Relaxed structures from a DFT study of an adlayer of SiH on Co/Si-terminated CoSi2(110)

They can include metastable forms and reference structures, such as a clean host or a free molecule. Learned potentials proposed many of the starting structures, and made any amorphous part.

A slab (Co30H17Si77), relaxed in rev-vdW-DF2 with the first 54 atoms held:
124
Lattice="11.3475 0 0 -3.7825 10.6985 0 0 0 25" pbc="T T F"
Co 0 0 6
Si 6.935 0.446 6
Si 9.456 1.337 6
Co 5.043 1.783 6
Si 0.63 2.229 6
Si 3.152 3.12 6
Co -1.261 3.566 6
Si 5.674 4.012 6
Si 8.195 4.904 6
Co 3.783 5.349 6
Si -0.63 5.795 6
Si 1.891 6.687 6
Co -2.522 7.132 6
Si 4.413 7.578 6
Si 6.935 8.47 6
Co 2.522 8.915 6
Si -1.891 9.361 6
Si 0.63 10.253 6
Si 1.261 0.446 7.891
Co 8.195 0.892 7.891
Si 3.783 1.337 7.891
Si 6.304 2.229 7.891
Co 1.891 2.675 7.891
Si 8.826 3.12 7.891
Si 0 4.012 7.891
Co 6.935 4.458 7.891
Si 2.522 4.904 7.891
Si 5.043 5.795 7.891
Co 0.63 6.241 7.891
Si 7.565 6.687 7.891
Si -1.261 7.578 7.891
Co 5.674 8.024 7.891
Si 1.261 8.47 7.891
Si 3.782 9.361 7.891
Co -0.63 9.807 7.891
Si 6.304 10.253 7.891
Co 0 0 9.783
Si 6.935 0.446 9.783
Si 9.456 1.337 9.783
Co 5.043 1.783 9.783
Si 0.63 2.229 9.783
Si 3.152 3.12 9.783
Co -1.261 3.566 9.783
Si 5.674 4.012 9.783
Si 8.195 4.904 9.783
Co 3.783 5.349 9.783
Si -0.63 5.795 9.783
Si 1.891 6.687 9.783
Co -2.522 7.132 9.783
Si 4.413 7.578 9.783
Si 6.935 8.47 9.783
Co 2.522 8.915 9.783
Si -1.891 9.361 9.783
Si 0.63 10.253 9.783
Si 1.272 0.394 11.639
Co 8.231 0.908 11.555
Si 6.304 2.224 11.645
Si 8.822 3.14 11.649
Si -0.003 4.019 11.642
Si 5.009 5.827 11.618
Co 0.653 6.268 11.64
Si 7.588 6.685 11.646
Si -1.252 7.545 11.648
Si 3.853 1.319 11.684
Si 2.515 4.912 11.701
Si 1.287 8.507 11.684
Si 3.758 9.377 11.668
Si 6.321 10.275 11.71
Co 1.921 2.636 11.77
Co 6.845 4.47 11.792
Co 5.655 8.025 11.817
Co -0.625 9.805 11.77
Si 7.072 0.51 13.339
Si 0.486 2.104 13.357
Si 8.268 4.929 13.45
Si 9.346 1.309 13.544
Si 5.429 4.029 13.458
Si -0.561 5.71 13.527
Si 1.756 6.759 13.545
Si 4.237 7.542 13.461
Si 7.033 8.463 13.537
Si -1.928 9.3 13.531
Si 3.161 3.081 13.579
Si 0.585 10.27 13.626
Co 10.07 3.534 13.651
Co -2.431 7.086 13.669
Co 5.211 1.738 13.822
Co 3.515 5.394 14.028
Co 2.569 9.133 13.96
Co 11.196 0.021 14.122
Si 3.521 1.468 15.318
Si 5.37 5.522 15.323
Si 7.354 6.713 15.251
Si 6.314 2.95 15.411
Si 8.598 3.404 15.415
Si -2.002 10.667 15.389
Si -0.034 3.248 15.535
Si 2.162 4.176 15.544
Si -1.053 7.33 15.495
Si 1.1 8.239 15.492
Si 6.497 0.303 15.604
Si 6.216 9.31 15.611
Si 3.951 8.67 15.796
Si 2.911 6.508 16.096
Si 10.792 1.029 16.233
H 8.7 4.424 16.53
Si 0.445 5.74 16.473
Si 8.449 1.287 16.575
H 5.461 0.114 16.67
H 3.89 1.741 16.743
H -0.52 4.271 16.677
H 7.737 6.722 16.698
H -1.914 9.925 16.687
H 5.811 2.969 16.829
H 2.808 3.712 16.82
H 5.197 5.24 16.789
H -1.697 7.793 16.78
H 1.192 8.85 16.874
H 6.958 8.966 16.876
H 3.519 9.252 17.138
H 3.21 6.077 17.516
H 0.065 0.652 17.553
H 8.14 1.603 18.022
H 0.503 5.753 17.988

A slab (Co30H17Si77), relaxed in rev-vdW-DF2 with the first 54 atoms held:
124
Lattice="11.3475 0 0 -3.7825 10.6985 0 0 0 25" pbc="T T F"
Co 0 0 6
Si 6.935 0.446 6
Si 9.456 1.337 6
Co 5.043 1.783 6
Si 0.63 2.229 6
Si 3.152 3.12 6
Co -1.261 3.566 6
Si 5.674 4.012 6
Si 8.195 4.904 6
Co 3.783 5.349 6
Si -0.63 5.795 6
Si 1.891 6.687 6
Co -2.522 7.132 6
Si 4.413 7.578 6
Si 6.935 8.47 6
Co 2.522 8.915 6
Si -1.891 9.361 6
Si 0.63 10.253 6
Si 1.261 0.446 7.891
Co 8.195 0.892 7.891
Si 3.783 1.337 7.891
Si 6.304 2.229 7.891
Co 1.891 2.675 7.891
Si 8.826 3.12 7.891
Si 0 4.012 7.891
Co 6.935 4.458 7.891
Si 2.522 4.904 7.891
Si 5.043 5.795 7.891
Co 0.63 6.241 7.891
Si 7.565 6.687 7.891
Si -1.261 7.578 7.891
Co 5.674 8.024 7.891
Si 1.261 8.47 7.891
Si 3.782 9.361 7.891
Co -0.63 9.807 7.891
Si 6.304 10.253 7.891
Co 0 0 9.783
Si 6.935 0.446 9.783
Si 9.456 1.337 9.783
Co 5.043 1.783 9.783
Si 0.63 2.229 9.783
Si 3.152 3.12 9.783
Co -1.261 3.566 9.783
Si 5.674 4.012 9.783
Si 8.195 4.904 9.783
Co 3.783 5.349 9.783
Si -0.63 5.795 9.783
Si 1.891 6.687 9.783
Co -2.522 7.132 9.783
Si 4.413 7.578 9.783
Si 6.935 8.47 9.783
Co 2.522 8.915 9.783
Si -1.891 9.361 9.783
Si 0.63 10.253 9.783
Si 1.294 0.426 11.585
Si 3.779 1.333 11.6
Si 6.315 2.237 11.586
Si 5.028 5.795 11.623
Si 7.592 6.665 11.616
Si -1.25 7.535 11.628
Si 1.271 8.495 11.637
Co 8.214 0.904 11.664
Co 1.84 2.654 11.737
Si 8.843 3.132 11.659
Si -0.039 4.045 11.689
Co 6.904 4.463 11.737
Si 2.519 4.903 11.698
Si 3.767 9.376 11.704
Si 6.311 10.263 11.702
Co 0.665 6.279 11.789
Co 5.68 8.014 11.752
Co -0.62 9.795 11.788
Si 0.489 2.097 13.402
Si 5.506 4.026 13.409
Si 8.284 4.905 13.444
Si -2.039 9.315 13.433
Si 6.933 0.576 13.458
Si 9.413 1.284 13.534
Co 5.017 1.818 13.504
Si 3.129 3.086 13.509
Si 1.945 6.818 13.527
Si 4.381 7.52 13.47
Si 6.996 8.428 13.517
Si 0.752 10.277 13.544
Co -2.478 7.065 13.577
Co 10.068 3.499 13.728
Si -0.56 5.703 13.711
Co 3.651 5.354 13.993
Co 2.765 9.055 13.996
Co 7.405 10.65 14.165
Si 3.614 1.295 15.194
Si 6.358 2.606 15.169
Si -1.167 7.837 15.207
Si 7.406 6.651 15.254
Si 5.501 5.353 15.358
Si 1.066 8.546 15.363
Si -1.986 10.6 15.368
Si 8.559 3.289 15.461
Si 2.251 3.979 15.523
Si 7.168 0.037 15.71
Si -0.038 3.284 15.658
Si 6.33 9.175 15.684
Si 0.886 6.081 15.806
Si 4.096 8.461 15.953
Si 3.248 6.263 16.192
Si -0.315 1.021 16.303
H 5.878 0.212 16.462
H 8.481 4.405 16.48
H 4.062 1.423 16.618
H 5.821 2.544 16.567
H -1.596 7.71 16.634
H 5.539 4.705 16.711
H 7.903 6.62 16.666
H -1.84 9.926 16.697
Si 8.793 1.308 16.805
H 2.943 3.537 16.782
H -0.496 4.102 16.843
H 1.156 8.949 16.812
H 7.19 8.903 16.891
H 0.14 6.141 17.118
H 3.716 8.957 17.356
H 0.372 0.67 17.596
H 3.543 5.77 17.587
H 8.421 1.557 18.245
